Relaxed structures: P4/mmm MnPt(110) on P-4m2 CdZnTe2(100) [zincblende (110)]

6 cells of MnPt(110) on 3 of CdZnTe2(100), with [1-10] along [011]; the film is strained by +0.0% and −3.1% in the plane and +1.7% along its normal. The learned potential PET-MAD placed the film on the substrate, for up to three pairs of terminations. DFT then relaxed up to 6 Å on each side of the interface, with the rest of the substrate held and the rest of the film rigid, and the same atoms of each slab alone.

The strained slab of P4/mmm MnPt(110) alone (36 Mn and 36 Pt atoms), relaxed in r2SCAN+rVV10:
72
Lattice="4.4305 6.3806 0 -8.861 6.3806 0 0 0 24" pbc="T T F"
Mn -1.37 2.387 6.829
Mn -4.324 4.513 6.829
Mn 0.845 5.577 6.829
Mn -7.278 6.64 6.829
Mn -2.109 7.704 6.829
Mn -5.062 9.831 6.829
Pt 1.214 2.918 7.026
Pt -1.739 5.045 7.026
Pt 3.429 6.109 7.026
Pt -4.693 7.172 7.026
Pt 0.476 8.236 7.026
Pt -2.478 10.362 7.026
Mn -0.263 3.982 8.941
Mn -3.216 6.109 8.941
Mn 1.953 7.172 8.941
Mn -6.17 8.236 8.941
Mn -1.001 9.299 8.941
Mn -3.955 11.426 8.941
Pt 0.107 1.323 8.966
Pt -2.847 3.45 8.966
Pt 2.322 4.513 8.966
Pt -5.801 5.577 8.966
Pt -0.632 6.64 8.966
Pt -3.585 8.767 8.966
Mn -1.37 2.387 10.983
Pt 1.214 2.918 10.988
Mn -4.324 4.513 10.983
Pt -1.739 5.045 10.988
Mn 0.845 5.577 10.983
Pt 3.43 6.109 10.988
Mn -7.277 6.64 10.983
Pt -4.693 7.172 10.988
Mn -2.108 7.704 10.983
Pt 0.476 8.236 10.988
Mn -5.062 9.831 10.983
Pt -2.478 10.362 10.988
Pt 0.107 1.323 13.016
Pt -2.847 3.45 13.016
Mn -0.262 3.982 13.016
Pt 2.322 4.514 13.016
Pt -5.801 5.577 13.016
Mn -3.216 6.109 13.016
Pt -0.632 6.64 13.016
Mn 1.953 7.172 13.016
Mn -6.17 8.236 13.016
Pt -3.585 8.767 13.016
Mn -1.001 9.299 13.016
Mn -3.954 11.426 13.016
Mn -1.37 2.387 15.047
Pt 1.214 2.918 15.047
Mn -4.324 4.514 15.047
Pt -1.739 5.045 15.047
Mn 0.845 5.577 15.047
Pt 3.43 6.109 15.047
Mn -7.277 6.64 15.047
Pt -4.693 7.172 15.047
Mn -2.108 7.704 15.047
Pt 0.476 8.236 15.047
Mn -5.062 9.831 15.047
Pt -2.478 10.363 15.047
Pt 0.107 1.323 17.079
Pt -2.847 3.45 17.079
Mn -0.262 3.982 17.079
Pt 2.322 4.514 17.079
Pt -5.801 5.577 17.079
Mn -3.216 6.109 17.079
Pt -0.632 6.64 17.079
Mn 1.953 7.172 17.079
Mn -6.17 8.236 17.079
Pt -3.585 8.767 17.079
Mn -1.001 9.299 17.079
Mn -3.954 11.426 17.079

The interface (15 Cd, 36 Mn, 36 Pt, 30 Te and 15 Zn atoms), relaxed in r2SCAN+rVV10:
132
Lattice="4.4305 6.3806 0 -8.861 6.3806 0 0 0 46.08" pbc="T T F"
Te -0.002 1.645 6.697
Te -4.432 8.025 6.697
Te -0.002 8.025 6.697
Zn -2.219 2.778 7.486
Zn -6.649 9.159 7.486
Zn -2.218 9.159 7.486
Cd 0.002 0.088 9.041
Cd -4.429 6.468 9.041
Cd 0.001 6.468 9.041
Te -2.216 4.718 9.21
Te 2.215 4.718 9.21
Te -2.216 11.098 9.21
Te 0 1.727 11.366
Zn -2.215 3.19 11.366
Zn 2.215 3.19 11.366
Te -4.431 8.108 11.366
Te 0 8.108 11.366
Zn -2.215 9.571 11.366
Cd 0 0 13.581
Te -2.215 4.653 13.581
Te 2.215 4.653 13.581
Cd -4.43 6.381 13.581
Cd 0 6.381 13.581
Te -2.215 11.034 13.581
Te 0 1.727 15.796
Zn -2.215 3.19 15.796
Zn 2.215 3.19 15.796
Te -4.431 8.108 15.796
Te 0 8.108 15.796
Zn -2.215 9.571 15.796
Cd 0 0 18.011
Te -2.215 4.653 18.011
Te 2.215 4.653 18.011
Cd -4.43 6.381 18.011
Cd 0 6.381 18.011
Te -2.215 11.034 18.011
Te 0 1.727 20.227
Zn -2.215 3.19 20.227
Zn 2.215 3.19 20.227
Te -4.431 8.108 20.227
Te 0 8.108 20.227
Zn -2.215 9.571 20.227
Cd 0.004 0.006 22.426
Te 2.256 4.643 22.424
Te -2.169 4.719 22.411
Cd -4.472 6.297 22.374
Cd 0.087 6.385 22.443
Te -2.266 10.978 22.484
Te 0.022 1.776 24.584
Zn -2.139 3.313 24.649
Te -4.548 7.936 24.65
Te 0.063 8.222 24.576
Zn -2.322 9.372 24.605
Zn 2.215 3.225 24.673
Te 2.275 4.848 26.729
Cd 0.128 0.286 26.918
Te -1.932 4.498 27.145
Cd -4.583 6.7 27.158
Cd 0.543 7.448 27.166
Te -2.481 9.97 27.28
Mn -0.196 3.416 29.104
Pt -2.82 2.9 29.192
Pt -5.814 5.171 29.2
Mn -6.266 7.831 29.152
Pt -3.61 8.326 29.224
Mn -0.977 8.804 29.234
Mn -4.066 11.058 29.231
Pt 2.288 4.02 29.281
Mn -3.204 5.63 29.291
Pt -0.614 6.136 29.272
Mn 2.074 6.643 29.279
Pt 0.133 0.882 29.444
Mn -4.321 4.044 31.218
Pt -4.695 6.723 31.216
Mn -2.103 7.242 31.245
Pt 0.489 7.769 31.232
Mn -1.365 1.935 31.303
Pt 1.233 2.482 31.339
Pt -1.735 4.559 31.262
Mn 0.854 5.097 31.277
Mn -7.255 6.171 31.304
Mn -5.064 9.377 31.253
Pt -2.468 9.908 31.25
Pt 3.437 5.627 31.353
Pt 0.119 0.862 33.327
Pt -2.856 2.994 33.294
Mn -0.257 3.523 33.318
Pt 2.336 4.051 33.339
Pt -5.772 5.11 33.289
Mn -3.208 5.651 33.283
Pt -0.625 6.182 33.287
Mn 1.953 6.715 33.315
Mn -6.154 7.771 33.311
Pt -3.579 8.3 33.281
Mn -0.995 8.833 33.289
Mn -3.932 10.955 33.319
Mn -1.36 1.924 35.33
Pt 1.225 2.456 35.33
Mn -4.314 4.051 35.33
Pt -1.729 4.583 35.33
Mn 0.855 5.114 35.33
Pt 3.44 5.646 35.33
Mn -7.267 6.178 35.33
Pt -4.683 6.709 35.33
Mn -2.098 7.241 35.33
Pt 0.486 7.773 35.33
Mn -5.052 9.368 35.33
Pt -2.467 9.9 35.33
Pt 0.117 0.861 37.361
Pt -2.837 2.987 37.361
Mn -0.252 3.519 37.361
Pt 2.332 4.051 37.361
Pt -5.79 5.114 37.361
Mn -3.206 5.646 37.361
Pt -0.621 6.178 37.361
Mn 1.963 6.709 37.361
Mn -6.16 7.773 37.361
Pt -3.575 8.305 37.361
Mn -0.991 8.836 37.361
Mn -3.944 10.963 37.361
Mn -1.36 1.924 39.393
Pt 1.225 2.456 39.393
Mn -4.314 4.051 39.393
Pt -1.729 4.583 39.393
Mn 0.855 5.114 39.393
Pt 3.44 5.646 39.393
Mn -7.267 6.178 39.393
Pt -4.683 6.709 39.393
Mn -2.098 7.241 39.393
Pt 0.486 7.773 39.393
Mn -5.052 9.368 39.393
Pt -2.467 9.9 39.393
